Relaxed point defects in AuAg2Li3Ga6O12 (P-31m)

Each is one defect in a periodic cell, named by the atoms that it adds and removes. Nearby atoms may have rearranged, and its site needn't be the most stable one. Unless it was free, the lattice is the bulk crystal's, which may come from another functional.

Zn in place of one Ga atom (Ag8Au4Ga23Li12O48Zn, charge -1), loosely relaxed in r2SCAN:
96
Lattice="10.2148 0 0 5.1074 8.8463 0 0 0 11.0123" pbc="T T T"
Au 5.109 0 0.001
Ag 7.654 1.474 0.011
Ag 5.104 2.948 0.012
Ag 10.216 2.947 0.001
Au 7.66 4.419 0.011
Au 12.768 4.425 0.009
Ag 5.106 5.896 0
Ag 10.207 5.895 0.013
Ag 7.658 7.369 0.001
Ag 12.763 7.367 0.009
O 15.228 8.844 2.026
O 7.66 1.478 2.134
O 2.597 1.553 2.089
O 5.115 2.944 2.134
O 10.206 2.963 2.116
O 7.658 4.412 2.068
O 12.766 4.431 2.068
O 5.099 5.879 2.116
O 10.22 5.897 2.135
O 7.702 7.289 2.091
O 12.767 7.363 2.131
O 10.232 8.844 2.056
Ga 4.236 1.468 3.115
Ga 9.378 1.477 3.116
Ga 1.693 2.922 3.117
Ga 6.807 2.937 3.124
Ga 4.264 4.414 3.12
Ga 9.37 4.426 3.121
Ga 6.799 5.92 3.118
Ga 11.913 5.906 3.123
Ga 4.27 7.364 3.114
Ga 9.343 7.374 3.118
Zn 6.813 8.845 3.078
Ga 11.935 8.842 3.121
O 5.964 1.46 4.196
O 11.012 1.54 4.229
O 3.401 2.967 4.208
O 8.496 2.971 4.198
O 5.975 4.409 4.198
O 11.082 4.432 4.196
O 3.388 5.869 4.196
O 8.507 5.873 4.21
O 5.902 7.3 4.231
O 11.07 7.381 4.199
O 8.622 8.845 4.225
O 13.635 8.842 4.205
Li 2.535 1.446 5.444
Li 7.641 7.386 5.449
Li 7.67 1.473 5.489
Li 5.103 2.939 5.49
Li 10.217 2.941 5.48
Li 2.549 4.414 5.49
Li 7.657 4.426 5.492
Li 5.109 5.899 5.479
Li 10.21 5.902 5.491
Li 12.775 7.369 5.488
Li 5.133 8.832 5.453
Li 10.21 8.845 5.482
O 6.789 -0.001 6.825
O 4.267 1.461 6.828
O 9.365 1.46 6.825
O 6.816 2.965 6.826
O 11.926 2.969 6.828
O 4.236 4.421 6.827
O 9.343 4.424 6.829
O 6.819 5.877 6.828
O 11.924 5.88 6.826
O 9.374 7.384 6.829
O 14.474 7.386 6.824
O 6.79 8.845 6.813
Ga 8.501 -0.001 7.892
Ga 5.961 1.482 7.897
Ga 11.069 1.482 7.884
Ga 3.407 2.936 7.895
Ga 8.516 2.938 7.897
Ga 5.946 4.422 7.897
Ga 11.053 4.422 7.898
Ga 8.515 5.908 7.897
Ga 13.623 5.906 7.895
Ga 5.962 7.362 7.886
Ga 11.069 7.361 7.897
Ga 8.499 8.845 7.886
O 0.002 -0.001 8.937
O 2.549 1.469 8.885
O 7.657 1.473 8.891
O 5.105 2.949 8.892
O 10.214 2.945 8.888
O 5.107 5.898 8.887
O 10.213 5.895 8.894
O 7.656 7.375 8.887
O 12.766 7.371 8.889
O 10.211 8.845 8.948
O 2.554 4.422 8.953
O 7.66 4.421 8.955
Ag 2.548 1.472 11.01
Au 15.293 8.84 11.003

Zn in place of one Ga atom (Ag8Au4Ga23Li12O48Zn, charge +1), loosely relaxed in r2SCAN:
96
Lattice="10.2148 0 0 5.1074 8.8463 0 0 0 11.0123" pbc="T T T"
Ag 7.673 1.487 0.009
Ag 12.789 7.362 0.009
Au 10.28 8.845 0
Au 15.318 8.845 0.024
O 2.777 0.825 1.907
O 7.881 8.028 1.909
O 5.261 0 2.069
O 10.153 0.001 2.075
O 7.682 1.5 2.127
O 5.073 2.903 2.112
O 10.239 2.979 2.118
O 12.722 4.373 2.057
O 7.613 4.476 2.057
O 5.133 5.869 2.115
O 10.18 5.946 2.114
O 12.792 7.346 2.126
Ga 6.886 0 3.133
Ga 4.318 1.402 3.145
Ga 9.37 1.495 3.091
Ga 6.794 2.915 3.107
Ga 4.22 4.376 3.082
Ga 9.328 4.471 3.083
Ga 11.901 5.932 3.106
Ga 4.264 7.352 3.092
Ga 9.425 7.446 3.145
Ga 11.796 3.057 3.257
Ga 6.688 5.79 3.258
Zn 1.609 0 3.457
O 3.308 2.847 4.06
O 8.415 6 4.06
O 8.554 0 4.207
O 5.993 1.459 4.213
O 10.999 1.606 4.241
O 8.488 3.024 4.165
O 5.908 4.328 4.216
O 11.016 4.518 4.216
O 3.381 5.821 4.163
O 5.891 7.24 4.24
O 11.101 7.388 4.213
O 3.533 0.001 4.282
Li 5.123 0.001 5.532
Li 2.589 1.486 5.532
Li 7.65 1.453 5.533
Li 5.179 2.916 5.54
Li 10.151 2.96 5.54
Li 5.044 5.888 5.541
Li 10.285 5.932 5.54
Li 7.699 7.364 5.533
Li 12.757 7.395 5.533
Li 10.106 0.002 5.571
Li 7.644 4.338 5.568
Li 12.749 4.513 5.568
O 1.671 0.002 6.79
O 6.795 0.002 6.841
O 4.275 1.472 6.812
O 9.355 1.458 6.828
O 6.815 2.962 6.827
O 11.919 2.986 6.806
O 4.224 4.433 6.816
O 9.33 4.419 6.813
O 6.811 5.865 6.807
O 11.923 5.889 6.826
O 9.381 7.381 6.812
O 14.463 7.392 6.83
Ga 3.393 0.002 7.869
Ga 8.498 0.002 7.935
Ga 5.957 1.482 7.916
Ga 11.062 1.482 7.878
Ga 8.509 2.937 7.92
Ga 3.406 2.95 7.878
Ga 5.942 4.43 7.903
Ga 11.048 4.421 7.901
Ga 8.513 5.9 7.878
Ga 13.616 5.914 7.921
Ga 5.955 7.368 7.878
Ga 11.064 7.368 7.916
O 2.547 1.482 8.832
O 7.653 7.369 8.834
O 7.653 1.479 8.907
O 10.212 2.947 8.882
O 5.098 2.957 8.886
O 5.105 5.904 8.886
O 10.205 5.893 8.883
O 12.76 7.371 8.908
O 0.006 0.003 8.961
O 5.092 0.001 8.953
O 7.656 4.427 8.954
O 12.763 4.423 8.954
Ag 2.552 1.488 10.927
Ag 7.662 7.362 10.93
Ag 5.105 2.937 11.001
Ag 10.211 2.951 11
Au 2.536 4.392 11.006
Au 7.64 4.454 11.006
Ag 5.104 5.898 11.001
Ag 10.212 5.911 11
